Relaxed structures from a DFT study of these cases:
- an O vacancy with added 2 H near the interface of amorphous Al2O3 on bixbyite In2O3(001)
- an O vacancy near the interface of amorphous Al2O3 on bixbyite In2O3(001)

They can include metastable forms and reference structures, such as a clean host or a free molecule. Learned potentials proposed many of the starting structures, and made any amorphous part.

A periodic cell (Al44H2In48O137, charge +2), relaxed in r2SCAN:
231
Lattice="10.1571 0 0 0 10.1571 0 0 0 26.5713" pbc="T T T"
O 6.516 4.043 0.112
O 1.989 4.527 0.288
O 3.898 9.475 0.345
In 2.697 7.776 0.948
In 7.897 2.702 1.108
In 0.101 4.969 1.08
In 7.62 7.761 1.137
In 0.231 9.838 1.059
In 5.311 0.577 1.241
In 2.724 2.787 1.236
In 5.367 5.437 1.255
O 9.333 1.248 2.089
O 1.215 6.444 2.141
O 6.327 9.102 2.131
O 4.221 4.038 2.226
O 4.023 6.798 2.334
O 1.736 9.174 2.409
O 3.681 1.34 2.543
O 8.758 4.139 2.477
O 6.81 6.347 2.521
O 9.09 8.667 2.464
O 6.524 1.748 2.619
O 1.391 3.634 2.686
In 7.842 0.129 3.31
In 2.671 5.252 3.303
In 0.495 7.77 3.639
In 9.99 2.678 3.67
In 5.531 7.767 3.655
In 4.934 2.68 3.751
In 2.674 0.161 3.978
In 7.807 5.231 4.046
O 1.357 1.705 4.835
O 6.455 3.687 4.822
O 9.123 6.817 4.799
O 4.019 8.731 4.76
O 8.754 1.271 4.868
O 3.668 4.147 4.902
O 1.746 6.36 4.885
O 6.806 9.202 4.852
O 6.333 6.447 5.233
O 1.262 9.114 5.211
O 4.106 1.342 5.276
O 9.219 4.036 5.257
In 0.164 0.5 6.207
In 2.694 2.712 6.202
In 7.788 2.702 6.207
In 5.23 4.906 6.214
In 0.172 5.593 6.2
In 2.684 7.786 6.2
In 7.77 7.786 6.185
In 5.236 9.97 6.184
O 6.338 1.369 7.172
O 1.276 4.06 7.198
O 4.113 6.444 7.191
O 9.2 9.126 7.185
O 8.747 6.369 7.549
O 1.722 1.292 7.596
O 9.119 1.733 7.641
O 6.801 4.125 7.554
O 6.425 8.754 7.616
O 3.65 9.21 7.56
O 4.027 3.664 7.667
O 1.361 6.836 7.667
In 7.75 0.177 8.358
In 2.699 5.243 8.4
In 0.504 2.719 8.733
In 5.573 2.708 8.744
In 4.886 7.793 8.717
In 9.961 7.785 8.735
In 2.694 0.185 9.1
In 7.772 5.251 9.06
O 6.422 6.83 9.847
O 6.799 1.281 9.933
O 4.026 1.747 9.947
O 9.126 3.677 9.858
O 8.699 9.222 9.922
O 1.727 4.141 9.972
O 3.662 6.369 9.952
O 1.313 8.782 9.969
O 6.363 4.073 10.301
O 9.197 6.452 10.323
O 4.098 9.155 10.327
O 1.255 1.373 10.382
In 7.772 2.72 11.236
In 2.725 7.787 11.237
In 7.742 7.798 11.245
In 0.032 10.036 11.21
In 5.217 0.538 11.302
In 2.685 2.724 11.326
In 0.15 4.907 11.259
In 5.261 5.608 11.27
O 4.148 4.055 12.221
O 6.333 9.149 12.228
O 1.282 6.487 12.283
O 9.172 1.37 12.366
O 6.41 1.832 12.635
O 8.735 4.122 12.601
O 6.819 6.412 12.637
O 1.355 3.723 12.734
O 4.033 6.88 12.685
O 9.229 8.726 12.658
H 1.941 9.178 12.657
O 3.567 1.324 12.849
In 7.681 0.17 13.41
In 2.73 5.299 13.414
In 4.892 2.74 13.855
In 9.982 2.797 13.874
In 0.578 7.69 13.857
In 5.476 7.764 13.943
H 8.385 7.615 14.011
In 7.756 5.204 14.112
In 2.527 0.175 14.308
O 8.794 7.106 14.744
O 3.793 4.29 14.862
O 6.997 8.958 14.852
O 4.11 9.051 14.979
O 1.024 1.597 15.1
O 6.665 3.553 15.102
O 1.926 6.53 15.112
O 5.734 1.22 15.197
O 8.62 1.164 15.186
O 0.914 9.231 15.16
O 9.3 4.254 15.271
O 6.101 6.126 15.268
Al 7.175 1.976 15.796
Al 10.054 0.286 16.048
Al 7.939 8.175 16.05
Al 4.723 0.116 16.109
O 3.282 1.15 16.252
Al 6.054 4.734 16.313
O 1.553 3.897 16.403
Al 3.141 4.689 16.433
Al 1.86 2.097 16.733
Al 10.124 4.717 16.73
Al 1.674 7.074 16.788
O 9.141 9.095 16.927
O 0.022 6.456 17.136
O 4.682 3.982 17.167
O 7.493 4.837 17.415
O 7.061 7.561 17.386
O 0.594 1.081 17.535
O 7.258 2.026 17.548
O 2.869 5.998 17.61
O 5.575 9.842 17.564
O 1.464 8.42 17.942
O 9.742 3.874 18.311
O 2.446 2.8 18.431
Al 7.623 6.282 18.436
Al 9.853 8.172 18.374
Al 7.981 3.391 18.459
Al 4.182 3.131 18.634
Al 5.84 8.244 18.606
Al 6.492 0.769 18.721
O 4.117 7.927 18.92
Al 0.757 0.716 19.285
Al 2.594 8.691 19.308
O 4.986 1.724 19.373
Al 1.087 3.592 19.361
Al 3.336 6.168 19.448
O 6.215 6.556 19.398
O 8.929 6.957 19.451
O 6.814 9.371 19.602
O 9.753 9.538 19.602
O 2.455 0.241 19.719
O 6.897 3.879 19.724
O 4.275 4.521 19.69
O 7.713 1.434 19.997
O 0.322 2.196 20.186
O 1.851 4.923 20.19
O 2.094 7.328 20.282
Al 5.964 5.305 20.624
Al 8.238 9.83 20.671
Al 3.958 0.971 20.796
Al 6.534 2.546 20.947
O 4.304 6.266 21.203
Al 8.597 6.785 21.279
O 3.132 2.456 21.505
Al 3.752 4.202 21.468
Al 9.328 2.269 21.617
Al 1.673 6.165 21.644
O 5.575 1.209 21.74
O 7.343 5.665 21.726
O 5.49 3.933 21.815
O 7.916 8.37 21.801
O 3.751 9.494 21.764
O 9.194 0.532 22.009
O 10.073 6.111 22.016
O 7.808 2.945 22.103
Al 4.013 7.717 22.207
O 0.193 3.398 22.527
O 2.515 4.67 22.649
Al 1.866 2.854 22.835
O 1.51 0.974 22.935
O 2.42 7.35 22.855
Al 6.978 4.223 23.112
Al 2.95 10.15 23.206
Al 0.027 0.069 23.405
Al 9.985 4.958 23.428
Al 6.97 8.292 23.358
Al 5.758 1.177 23.494
O 5.245 7.742 23.488
O 0.133 8.566 23.949
O 6.932 10.02 23.984
O 4.127 0.926 24.114
O 6.198 2.728 24.164
O 8.46 4.662 24.183
O 6.153 5.397 24.163
O 7.979 7.366 24.438
Al 1.779 7.703 24.545
O 1.705 3.158 24.61
O 0.894 5.871 24.566
O 2.518 9.351 24.658
O 9.521 1.065 24.773
Al 4.86 6.359 24.895
Al 2.362 4.883 25.184
O 4.141 4.587 25.298
Al 7.51 5.788 25.279
Al 7.956 0.362 25.379
O 3.162 6.809 25.446
Al 9.472 7.775 25.4
Al 0.501 2.259 25.575
Al 5.3 3.272 25.579
Al 3.252 0.477 25.753
O 6.046 6.739 26.289
O 0.904 8.074 26.322
O 8.638 9.155 26.306
O 4.248 2.012 26.43
O 1.619 1.173 26.527
O 6.966 1.185 26.512
O 8.817 6.343 26.549
O 9.622 3.234 26.556

A periodic cell (Al44H2In48O137, charge +2), relaxed in r2SCAN:
231
Lattice="10.1571 0 0 0 10.1571 0 0 0 26.5713" pbc="T T T"
O 6.505 4.041 0.124
O 1.984 4.539 0.285
O 3.891 9.482 0.352
In 2.691 7.782 0.944
In 7.891 2.706 1.109
In 0.095 4.976 1.077
In 7.612 7.767 1.133
In 0.225 9.844 1.059
In 5.305 0.586 1.243
In 2.716 2.798 1.232
In 5.36 5.444 1.255
O 9.328 1.254 2.095
O 1.204 6.451 2.147
O 6.321 9.11 2.131
O 4.21 4.05 2.231
O 4.014 6.807 2.335
O 1.727 9.182 2.413
O 3.673 1.352 2.546
O 8.75 4.149 2.482
O 6.801 6.357 2.526
O 9.08 8.672 2.469
O 6.515 1.758 2.624
O 1.385 3.643 2.686
In 7.835 0.137 3.309
In 2.66 5.264 3.303
In 0.486 7.78 3.641
In 9.979 2.692 3.669
In 5.52 7.78 3.654
In 4.925 2.694 3.75
In 2.662 0.176 3.978
In 7.798 5.244 4.049
O 1.346 1.725 4.84
O 6.441 3.704 4.826
O 9.112 6.831 4.816
O 4.008 8.747 4.762
O 8.74 1.289 4.868
O 3.658 4.166 4.907
O 1.736 6.374 4.893
O 6.795 9.217 4.854
O 6.321 6.464 5.241
O 1.25 9.131 5.212
O 4.093 1.363 5.28
O 9.209 4.053 5.267
In 0.148 0.516 6.201
In 2.682 2.737 6.204
In 7.773 2.718 6.207
In 5.214 4.926 6.218
In 0.16 5.612 6.21
In 2.672 7.807 6.203
In 7.755 7.803 6.191
In 5.224 9.989 6.181
O 6.324 1.387 7.177
O 1.266 4.087 7.213
O 4.1 6.464 7.209
O 9.184 9.146 7.183
O 1.709 1.313 7.594
O 9.105 1.746 7.641
O 6.785 4.145 7.556
O 8.736 6.393 7.586
O 6.413 8.773 7.616
O 3.635 9.234 7.559
O 4.006 3.694 7.679
O 1.345 6.861 7.673
In 7.732 0.196 8.367
In 2.684 5.281 8.422
In 0.489 2.732 8.721
In 5.556 2.729 8.744
In 4.877 7.819 8.719
In 9.951 7.824 8.736
In 2.69 0.226 9.097
In 7.736 5.277 9.068
O 9.074 3.68 9.835
O 6.418 6.848 9.85
O 6.783 1.308 9.938
O 8.679 9.23 9.924
O 4.008 1.789 9.957
O 1.707 4.16 9.985
O 3.626 6.435 9.989
O 1.307 8.821 9.975
O 6.329 4.097 10.307
O 4.125 9.211 10.3
O 1.242 1.426 10.391
O 9.246 6.492 10.399
In 0.088 4.797 11.246
In 0.012 10.089 11.209
In 5.208 0.581 11.32
In 7.725 2.741 11.265
In 5.216 5.629 11.28
In 7.7 7.823 11.29
In 2.769 7.928 11.29
In 2.684 2.765 11.354
H 0.336 7.062 11.562
O 1.025 6.721 12.188
O 6.291 9.165 12.241
O 4.123 4.094 12.264
O 9.154 1.417 12.369
O 8.7 4.152 12.617
O 6.731 6.417 12.625
O 9.208 8.785 12.625
H 2.009 9.281 12.582
O 6.396 1.835 12.654
O 3.927 6.893 12.732
O 1.338 3.855 12.767
O 3.555 1.371 12.851
In 7.678 0.15 13.437
In 2.738 5.317 13.523
In 4.897 2.754 13.888
In 9.95 2.816 13.904
In 0.277 7.678 14.022
In 5.47 7.772 13.97
In 7.767 5.307 14.147
In 2.512 0.176 14.292
O 3.775 4.251 14.926
O 8.751 6.972 14.927
O 6.935 9.008 14.896
O 1.837 6.574 15.043
O 4.091 9.066 14.972
O 1.025 1.624 15.086
O 6.67 3.583 15.092
O 0.879 9.285 15.106
O 8.615 1.177 15.184
O 5.726 1.257 15.221
O 9.274 4.205 15.312
O 5.999 6.127 15.276
Al 7.18 2.007 15.799
Al 7.929 8.126 15.989
Al 4.724 0.123 16.104
Al 10.03 0.288 16.052
O 3.272 1.15 16.239
Al 6.053 4.742 16.317
O 1.545 3.903 16.414
Al 3.172 4.587 16.527
Al 1.849 2.091 16.715
Al 10.114 4.721 16.742
Al 1.72 7.046 16.774
O 9.143 9.065 16.896
O 4.733 3.93 17.2
O 0.103 6.432 17.216
O 7.495 4.85 17.417
O 7.041 7.574 17.371
O 0.591 1.083 17.529
O 7.272 2.03 17.553
O 2.93 5.989 17.582
O 5.551 9.86 17.577
O 1.502 8.428 17.893
O 9.741 3.872 18.325
Al 9.88 8.139 18.332
O 2.47 2.821 18.412
Al 7.611 6.306 18.422
Al 7.983 3.406 18.456
Al 5.842 8.255 18.588
Al 6.507 0.766 18.718
Al 4.21 3.111 18.669
O 4.126 7.925 18.922
Al 0.76 0.704 19.276
Al 2.599 8.693 19.282
O 5.007 1.713 19.402
Al 1.094 3.59 19.357
Al 3.364 6.178 19.447
O 6.211 6.554 19.4
O 8.922 6.958 19.44
O 6.828 9.367 19.591
O 9.771 9.515 19.579
O 2.464 0.24 19.71
O 6.894 3.863 19.728
O 4.287 4.521 19.697
O 7.728 1.423 20.008
O 0.339 2.186 20.18
O 1.864 4.918 20.188
O 2.093 7.329 20.256
Al 5.972 5.295 20.619
Al 8.256 9.813 20.655
Al 3.963 0.963 20.806
Al 6.534 2.53 20.951
O 4.3 6.267 21.204
Al 8.597 6.78 21.261
O 3.135 2.456 21.505
Al 3.753 4.207 21.473
Al 9.323 2.26 21.598
Al 1.673 6.169 21.625
O 7.348 5.659 21.725
O 5.576 1.202 21.755
O 5.491 3.931 21.822
O 7.92 8.364 21.795
O 3.75 9.495 21.771
O 9.209 0.521 21.997
O 10.075 6.112 22.003
O 7.808 2.934 22.109
Al 4.014 7.719 22.207
O 0.189 3.395 22.511
O 2.512 4.671 22.653
Al 1.861 2.855 22.829
O 2.415 7.354 22.844
O 1.514 0.977 22.944
Al 6.98 4.219 23.109
Al 2.951 10.153 23.212
Al 0.028 0.071 23.403
Al 9.987 4.958 23.414
Al 6.974 8.291 23.351
Al 5.76 1.176 23.504
O 5.248 7.739 23.486
O 0.134 8.569 23.952
O 6.934 10.016 23.988
O 4.128 0.926 24.125
O 6.202 2.725 24.173
O 8.465 4.663 24.18
O 6.155 5.392 24.167
O 7.979 7.369 24.439
Al 1.777 7.703 24.535
O 1.692 3.166 24.606
O 0.888 5.88 24.561
O 2.518 9.349 24.661
O 9.517 1.066 24.772
Al 4.861 6.36 24.891
Al 2.357 4.889 25.176
O 4.136 4.589 25.297
Al 7.516 5.792 25.272
Al 7.955 0.362 25.38
O 3.16 6.811 25.439
Al 9.474 7.776 25.399
Al 0.493 2.263 25.571
Al 5.296 3.276 25.58
Al 3.247 0.48 25.756
O 6.045 6.742 26.29
O 0.902 8.077 26.327
O 8.638 9.156 26.309
O 4.243 2.018 26.435
O 1.614 1.179 26.526
O 6.967 1.181 26.52
O 9.618 3.235 26.562
O 8.814 6.346 26.55

A periodic cell (Al44H2In48O137, charge +3, net moment 1 μB), relaxed in r2SCAN:
231
Lattice="10.1571 0 0 0 10.1571 0 0 0 26.5713" pbc="T T T"
O 6.528 4.058 0.105
O 1.995 4.549 0.288
O 3.899 9.482 0.337
In 2.697 7.788 0.938
In 0.23 9.851 1.049
In 7.899 2.713 1.098
In 0.1 4.981 1.068
In 7.615 7.773 1.125
In 5.31 0.587 1.23
In 2.721 2.799 1.222
In 5.362 5.446 1.242
O 9.33 1.259 2.082
O 1.208 6.456 2.134
O 6.322 9.114 2.122
O 4.218 4.049 2.214
O 4.016 6.808 2.325
O 1.729 9.184 2.401
O 3.676 1.35 2.531
O 8.756 4.153 2.468
O 6.801 6.361 2.511
O 9.082 8.68 2.453
O 6.52 1.76 2.609
O 1.39 3.641 2.677
In 7.835 0.139 3.292
In 2.661 5.264 3.283
In 0.482 7.782 3.62
In 5.518 7.781 3.637
In 4.925 2.691 3.729
In 9.981 2.692 3.651
In 2.66 0.176 3.959
In 7.796 5.245 4.026
O 4.005 8.747 4.749
O 1.341 1.715 4.824
O 6.438 3.705 4.802
O 9.107 6.836 4.79
O 6.795 9.22 4.844
O 8.741 1.28 4.858
O 3.652 4.161 4.886
O 1.73 6.37 4.877
O 9.203 4.049 5.246
O 6.318 6.466 5.223
O 1.24 9.127 5.198
O 4.09 1.36 5.263
In 0.142 0.509 6.187
In 2.675 2.728 6.173
In 7.768 2.712 6.174
In 5.21 4.925 6.181
In 0.152 5.613 6.174
In 2.659 7.804 6.174
In 7.752 7.804 6.166
In 5.218 9.985 6.157
O 6.318 1.381 7.157
O 1.255 4.081 7.179
O 4.085 6.458 7.168
O 9.184 9.14 7.203
O 6.779 4.135 7.526
O 8.73 6.385 7.536
O 3.618 9.227 7.547
O 1.694 1.309 7.581
O 9.09 1.748 7.629
O 3.999 3.684 7.647
O 6.405 8.773 7.607
O 1.344 6.866 7.673
In 7.728 0.193 8.336
In 2.673 5.258 8.367
In 0.476 2.746 8.69
In 5.548 2.724 8.699
In 4.848 7.807 8.671
In 9.932 7.786 8.732
In 7.748 5.256 9.019
In 2.655 0.2 9.075
O 6.374 6.829 9.795
O 6.784 1.3 9.918
O 3.986 1.766 9.907
O 9.102 3.683 9.85
O 3.631 6.373 9.933
O 8.656 9.231 9.948
O 1.695 4.174 9.96
O 1.263 8.801 10.041
O 6.334 4.085 10.264
O 9.153 6.454 10.314
O 4.051 9.16 10.31
O 1.201 1.419 10.355
In 5.18 0.557 11.226
In 7.744 2.755 11.203
In 0.119 4.91 11.243
In 5.226 5.61 11.224
In 2.7 7.766 11.211
In 7.644 7.787 11.187
In 10.121 10.104 11.172
In 2.654 2.755 11.285
O 4.108 4.091 12.2
O 6.316 9.213 12.217
O 1.271 6.47 12.313
O 9.078 1.266 12.468
O 6.316 1.956 12.561
O 8.721 4.112 12.611
O 6.746 6.4 12.6
O 1.338 3.717 12.742
O 3.994 6.92 12.682
O 9.192 8.447 12.666
O 3.581 1.367 12.8
In 2.748 5.305 13.407
H 8.548 8.47 13.409
In 7.362 0.387 13.528
In 4.871 2.819 13.835
In 9.974 2.788 13.882
In 5.488 7.748 13.928
H 0.175 9.759 13.917
In 0.417 7.303 14.019
In 7.755 5.261 14.114
In 2.587 0.256 14.268
O 7.123 8.89 14.749
O 0.577 9.346 14.704
O 3.757 4.284 14.868
O 8.829 6.862 14.947
O 4.133 9.103 14.939
O 5.823 1.198 15.127
O 1.018 1.555 15.137
O 6.621 3.599 15.096
O 8.59 1.219 15.237
O 1.989 6.592 15.195
O 9.261 4.137 15.318
O 6.04 6.152 15.288
Al 7.179 2.079 15.838
Al 8.017 8.06 15.974
Al 4.758 0.145 16.092
Al 9.964 0.36 16.098
O 3.322 1.196 16.199
Al 6.068 4.776 16.347
O 1.551 3.887 16.399
Al 3.167 4.619 16.475
Al 1.871 2.093 16.753
Al 10.094 4.667 16.756
Al 1.739 6.96 16.914
O 9.236 9.034 16.851
O 4.72 3.937 17.169
O 0.103 6.375 17.248
O 7.524 4.838 17.427
O 7.12 7.589 17.375
O 5.601 9.86 17.535
O 0.61 1.068 17.553
O 7.232 2.053 17.569
O 2.957 5.926 17.659
O 1.51 8.42 17.893
O 9.749 3.828 18.338
O 2.47 2.808 18.421
Al 7.649 6.297 18.436
Al 9.887 8.151 18.368
Al 7.99 3.38 18.507
Al 5.87 8.248 18.581
Al 6.491 0.776 18.731
Al 4.21 3.128 18.661
O 4.145 7.94 18.893
Al 0.77 0.709 19.317
Al 2.625 8.694 19.293
O 4.984 1.702 19.371
Al 1.107 3.588 19.385
O 6.219 6.548 19.367
Al 3.399 6.171 19.482
O 8.943 6.969 19.459
O 6.823 9.379 19.592
O 9.762 9.53 19.578
O 2.468 0.238 19.708
O 6.891 3.884 19.739
O 4.3 4.513 19.715
O 7.726 1.45 19.98
O 0.353 2.189 20.208
O 1.871 4.916 20.207
O 2.111 7.324 20.25
Al 5.985 5.317 20.632
Al 8.248 9.832 20.668
Al 3.982 0.968 20.808
Al 6.56 2.554 20.969
O 4.337 6.295 21.192
Al 8.617 6.798 21.287
O 3.152 2.451 21.509
Al 3.779 4.186 21.489
Al 9.361 2.275 21.644
Al 1.689 6.166 21.639
O 5.6 1.214 21.741
O 7.362 5.678 21.721
O 5.514 3.942 21.833
O 7.925 8.381 21.796
O 3.763 9.503 21.76
O 9.211 0.532 21.997
O 10.092 6.119 22.013
O 7.838 2.953 22.11
Al 4.032 7.731 22.215
O 0.219 3.416 22.533
O 2.55 4.675 22.66
Al 1.887 2.862 22.849
O 2.431 7.359 22.837
O 1.515 0.984 22.929
Al 6.993 4.226 23.124
Al 2.954 0.003 23.202
Al 0.037 0.07 23.405
Al 9.995 4.972 23.432
Al 6.982 8.301 23.359
Al 5.767 1.182 23.501
O 5.258 7.754 23.491
O 0.141 8.567 23.94
O 6.944 10.028 23.98
O 4.131 0.936 24.106
O 6.21 2.733 24.164
O 8.472 4.669 24.185
O 6.163 5.407 24.159
O 7.991 7.37 24.432
Al 1.786 7.708 24.535
O 1.723 3.165 24.618
O 0.909 5.882 24.56
O 2.522 9.357 24.649
O 9.527 1.075 24.762
Al 4.872 6.369 24.893
Al 2.378 4.899 25.186
O 4.156 4.599 25.311
Al 7.518 5.795 25.281
Al 7.964 0.374 25.375
O 3.171 6.817 25.432
Al 9.48 7.783 25.397
Al 0.507 2.267 25.57
Al 5.311 3.277 25.58
Al 3.254 0.485 25.748
O 6.055 6.753 26.285
O 0.911 8.083 26.314
O 8.645 9.165 26.299
O 4.251 2.019 26.423
O 1.621 1.179 26.521
O 6.969 1.196 26.504
O 9.628 3.242 26.55
O 8.823 6.354 26.546

A periodic cell (Al44H2In48O137, charge +4), relaxed in r2SCAN:
231
Lattice="10.1571 0 0 0 10.1571 0 0 0 26.5713" pbc="T T T"
O 6.54 4.086 0.08
O 1.985 4.528 0.333
O 3.891 9.475 0.347
In 2.684 7.788 0.965
In 7.891 2.718 1.107
In 0.088 4.98 1.093
In 7.605 7.767 1.148
In 0.216 9.841 1.067
In 5.302 0.581 1.243
In 2.716 2.781 1.255
In 5.351 5.444 1.26
O 9.321 1.259 2.088
O 6.316 9.113 2.14
O 4.221 4.038 2.226
O 1.202 6.453 2.151
O 4.008 6.803 2.347
O 1.722 9.184 2.418
O 3.678 1.34 2.548
O 8.749 4.147 2.482
O 6.793 6.354 2.528
O 9.075 8.676 2.469
O 6.519 1.762 2.613
O 1.388 3.633 2.708
In 7.831 0.141 3.307
In 2.658 5.259 3.3
In 0.479 7.781 3.638
In 4.931 2.688 3.745
In 9.977 2.685 3.669
In 5.514 7.776 3.655
In 2.66 0.172 3.977
In 7.796 5.243 4.042
O 1.343 1.711 4.842
O 6.443 3.7 4.823
O 9.108 6.833 4.806
O 4.007 8.748 4.767
O 8.741 1.277 4.876
O 3.658 4.161 4.9
O 1.731 6.369 4.893
O 6.797 9.219 4.86
O 6.324 6.465 5.24
O 1.242 9.125 5.217
O 4.097 1.36 5.278
O 9.206 4.048 5.262
In 0.149 0.51 6.204
In 2.682 2.727 6.181
In 7.776 2.714 6.193
In 5.217 4.922 6.194
In 0.156 5.611 6.186
In 2.663 7.805 6.186
In 7.758 7.803 6.179
In 5.229 9.989 6.168
O 6.324 1.384 7.181
O 1.263 4.083 7.19
O 4.094 6.462 7.174
O 9.19 9.141 7.218
O 1.706 1.316 7.599
O 6.787 4.138 7.551
O 8.738 6.383 7.558
O 6.418 8.774 7.626
O 3.635 9.23 7.563
O 9.101 1.751 7.652
O 4.007 3.68 7.664
O 1.352 6.866 7.689
In 7.736 0.197 8.344
In 2.686 5.26 8.361
In 5.564 2.731 8.719
In 0.488 2.762 8.702
In 4.86 7.81 8.673
In 9.938 7.787 8.738
In 7.76 5.254 9.042
In 2.699 0.225 9.081
O 6.378 6.834 9.816
O 6.798 1.29 9.948
O 4.025 1.784 9.946
O 9.123 3.698 9.87
O 3.665 6.36 9.929
O 1.702 4.215 9.979
O 1.289 8.809 10.02
O 8.67 9.242 9.963
O 6.349 4.084 10.303
O 9.141 6.485 10.348
O 4.052 9.178 10.344
O 1.259 1.451 10.363
In 0.019 10.127 11.108
In 7.766 2.74 11.216
In 5.24 5.627 11.247
In 2.708 7.74 11.168
In 7.615 7.819 11.19
In 5.211 0.567 11.276
In 2.688 2.811 11.28
In 0.131 4.962 11.261
O 4.117 4.136 12.231
O 1.264 6.559 12.319
O 6.257 9.179 12.279
O 9.183 1.268 12.445
O 6.428 1.894 12.646
O 8.743 4.107 12.594
O 6.726 6.385 12.663
O 3.99 6.974 12.704
O 3.646 1.439 12.803
O 1.379 3.766 12.764
O 8.948 8.613 12.75
O 1.304 9.53 13.091
In 2.724 5.39 13.441
H 8.545 7.975 13.392
H 0.575 10.073 13.444
In 7.543 0.225 13.498
In 10.001 2.802 13.819
In 4.937 2.887 13.805
In 0.538 7.666 13.985
In 5.517 7.745 13.989
In 7.794 5.221 14.113
In 2.784 0.351 14.307
O 8.904 6.853 14.65
O 3.841 4.434 14.885
O 7.038 8.95 14.955
O 4.14 9.083 14.981
O 1.056 1.416 15.053
O 6.586 3.679 15.107
O 5.718 1.268 15.203
O 8.542 1.335 15.196
O 1.964 6.74 15.178
O 9.267 4.061 15.313
O 6.197 6.323 15.512
O 9.84 9.044 15.598
Al 7.106 2.121 15.818
Al 8.306 8.08 15.77
Al 9.939 0.563 15.983
Al 4.816 0.081 16.145
O 3.315 1.089 16.337
O 1.593 3.774 16.34
Al 6.052 4.835 16.393
Al 3.168 4.604 16.484
Al 10.127 4.548 16.735
Al 1.897 2.023 16.836
Al 1.647 6.961 16.901
O 4.71 3.935 17.192
O 0.103 6.216 17.241
O 7.546 4.857 17.427
O 0.498 1.072 17.534
O 8.233 7.86 17.508
O 7.199 2.031 17.562
O 2.88 5.916 17.647
O 5.662 9.723 17.576
O 1.303 8.358 17.964
O 9.734 3.741 18.317
Al 7.792 6.349 18.362
O 2.433 2.786 18.456
Al 7.954 3.383 18.488
Al 9.78 7.95 18.564
Al 4.184 3.113 18.669
Al 6.458 0.761 18.764
Al 5.66 8.305 18.787
O 3.964 7.963 18.916
O 6.22 6.612 19.069
Al 0.619 0.672 19.316
O 4.907 1.641 19.338
Al 1.054 3.549 19.413
Al 2.442 8.672 19.352
Al 3.234 6.134 19.492
O 9.593 9.488 19.55
O 8.976 6.747 19.64
O 2.309 0.215 19.719
O 6.801 3.868 19.69
O 4.239 4.518 19.713
O 6.652 9.385 19.755
O 7.668 1.426 19.99
O 0.275 2.16 20.226
O 1.815 4.897 20.205
O 1.965 7.287 20.298
Al 5.916 5.345 20.529
Al 8.152 9.816 20.745
Al 3.938 0.944 20.815
Al 6.525 2.569 20.973
O 4.366 6.392 21.08
Al 8.585 6.738 21.406
O 3.101 2.417 21.501
Al 3.746 4.117 21.482
O 5.557 1.228 21.741
Al 9.329 2.265 21.688
O 7.246 5.686 21.673
Al 1.63 6.125 21.709
O 3.708 9.493 21.747
O 5.471 3.949 21.801
O 7.898 8.349 21.844
O 9.165 0.518 22.023
O 7.81 2.986 22.087
O 10.051 6.063 22.12
Al 4.014 7.723 22.219
O 0.197 3.382 22.579
O 2.538 4.655 22.633
O 1.482 0.964 22.944
Al 1.864 2.832 22.879
O 2.427 7.321 22.862
Al 6.93 4.248 23.11
Al 2.922 10.141 23.215
Al 0.009 0.05 23.431
Al 6.942 8.294 23.407
Al 5.731 1.184 23.507
Al 9.975 4.915 23.521
O 5.217 7.767 23.509
O 0.12 8.542 23.952
O 6.914 10.033 23.991
O 4.096 0.931 24.104
O 6.165 2.747 24.144
O 8.412 4.655 24.19
O 6.121 5.426 24.154
O 7.96 7.35 24.454
O 1.714 3.16 24.639
O 0.905 5.846 24.604
Al 1.766 7.692 24.569
O 2.504 9.341 24.664
O 9.51 1.066 24.779
Al 4.841 6.372 24.919
Al 2.37 4.89 25.246
O 4.142 4.594 25.338
Al 7.47 5.764 25.319
Al 7.94 0.375 25.392
Al 9.447 7.772 25.419
O 3.146 6.807 25.47
Al 0.498 2.254 25.595
Al 5.301 3.272 25.593
Al 3.239 0.476 25.763
O 6.027 6.753 26.302
O 0.886 8.074 26.33
O 8.615 9.162 26.31
O 4.241 2.012 26.431
O 1.61 1.166 26.537
O 6.944 1.22 26.501
O 9.617 3.249 26.55
O 8.8 6.343 26.562
